Relaxed structures from a DFT study of a free-standing 0.41 nm thick (010) film of TiSi2 (Fddd); with a the shortest axis and c the longest, 6 atomic layers, both faces Si-terminated and cut 0.72 Å above the next Ti layer

They can include metastable forms, forms that only their symmetry keeps from distorting, and reference structures, such as a clean host or a free molecule. Many lattices were held, and may come from another functional.

A film (4 Si and 2 Ti atoms), relaxed in PBEsol:
6
Lattice="4.7813 0 0 2.3906 4.2622 0 0 0 18.5" pbc="T T F"
Si 5.674 3.715 7.567
Ti 3.411 2.237 8.091
Si 4.631 0.114 9.444
Si 5.797 2.229 9.476
Ti 2.217 0.122 10.004
Si 3.403 2.258 10.701

A film (4 Si and 2 Ti atoms), relaxed in PBEsol:
6
Lattice="4.7813 0 0 2.3906 4.2622 0 0 0 18.5" pbc="T T F"
Si 2.391 0 7.739
Ti 3.586 2.131 8.16
Si 0 0 9.221
Si 1.195 2.131 9.279
Ti 2.391 0 10.34
Si 3.586 2.131 10.761

A film (4 Si and 2 Ti atoms), relaxed in r2SCAN:
6
Lattice="4.7813 0 0 2.3906 4.2622 0 0 0 18.5" pbc="T T F"
Si 5.707 3.697 7.556
Ti 3.413 2.243 8.085
Si 4.625 0.119 9.445
Si 5.792 2.229 9.474
Ti 2.215 0.12 10.012
Si 3.382 2.267 10.712
